Relaxed structures: R-3m AgScO2(11-20) on P42/nmc ZrO2(101)

2 cells of AgScO2(11-20) on 3 of ZrO2(101), with [2-201] along [1-1-1]; the film is strained by +2.1% and −2.7% in the plane and +0.3% along its normal. The learned potential PET-MAD placed the film on the substrate, for up to three pairs of terminations. DFT then relaxed up to 6 Å on each side of the interface, with the rest of the substrate held and the rest of the film rigid, and the same atoms of each slab alone.

The strained slab of R-3m AgScO2(11-20) alone (24 Ag, 48 O and 24 Sc atoms), relaxed in r2SCAN+rVV10:
96
Lattice="3.5958 6.3232 0 -7.1917 6.3232 0 0 0 30.72" pbc="T T F"
O -0.905 3.649 6.639
O -6.023 7.781 6.636
O -0.629 7.781 6.636
O -2.703 9.972 6.639
Sc -2.566 2.554 6.732
Sc -4.363 8.877 6.732
Ag -6.16 5.715 6.763
Ag -0.766 5.715 6.763
Sc 0.131 2.551 8.056
Sc -1.666 8.875 8.056
O -1.674 1.49 8.161
O -3.457 3.613 8.165
O 1.937 3.613 8.165
O -3.472 7.814 8.161
Ag -3.465 5.713 8.266
Ag 1.929 5.713 8.266
Sc -2.565 2.549 9.799
O -0.759 3.603 9.761
Ag -6.161 5.71 9.79
Ag -0.768 5.71 9.79
O -6.169 7.818 9.758
O -0.775 7.818 9.758
Sc -4.363 8.872 9.799
O -2.557 9.926 9.761
Sc 0.132 2.546 11.338
Sc -1.666 8.869 11.338
O -1.679 1.484 11.36
O -3.452 3.609 11.363
O 1.942 3.609 11.363
Ag -3.465 5.708 11.381
Ag 1.929 5.708 11.381
O -3.477 7.807 11.36
Sc -2.565 2.545 12.955
O -0.758 3.607 12.954
Ag -6.164 5.707 12.957
Ag -0.77 5.707 12.957
O -6.171 7.806 12.955
O -0.778 7.806 12.955
Sc -4.363 8.868 12.955
O -2.556 9.931 12.954
O -1.677 1.483 14.559
Sc 0.132 2.545 14.559
O -3.455 3.607 14.558
O 1.939 3.607 14.558
Ag -3.467 5.707 14.56
Ag 1.927 5.707 14.56
O -3.474 7.806 14.559
Sc -1.666 8.868 14.559
Sc -2.565 2.545 16.163
O -0.758 3.607 16.162
Ag -6.164 5.707 16.165
Ag -0.77 5.707 16.165
O -6.171 7.806 16.163
O -0.778 7.806 16.163
Sc -4.363 8.868 16.163
O -2.556 9.931 16.162
O -1.677 1.483 17.767
Sc 0.132 2.545 17.767
O -3.455 3.607 17.766
O 1.939 3.607 17.766
Ag -3.467 5.707 17.768
Ag 1.927 5.707 17.768
O -3.474 7.806 17.767
Sc -1.666 8.868 17.767
Sc -2.565 2.545 19.371
O -0.758 3.607 19.37
Ag -6.164 5.707 19.372
Ag -0.77 5.707 19.372
O -6.171 7.806 19.371
O -0.778 7.806 19.371
Sc -4.363 8.868 19.371
O -2.556 9.931 19.37
Sc 0.131 2.546 20.925
Ag -3.466 5.709 20.925
Ag 1.928 5.709 20.925
Sc -1.667 8.869 20.925
O -1.675 1.5 20.958
O -3.456 3.594 20.954
O 1.938 3.594 20.954
O -3.473 7.823 20.958
Ag -6.164 5.712 22.462
Ag -0.77 5.712 22.462
O -0.759 3.608 22.562
O -6.17 7.816 22.566
O -0.776 7.816 22.566
O -2.557 9.931 22.562
Sc -2.566 2.549 22.663
Sc -4.364 8.872 22.663
Sc 0.131 2.553 23.998
Ag -3.46 5.714 23.961
Ag 1.933 5.714 23.961
Sc -1.667 8.876 23.998
O -1.535 1.46 24.092
O -3.593 3.643 24.092
O 1.8 3.643 24.092
O -3.333 7.784 24.092
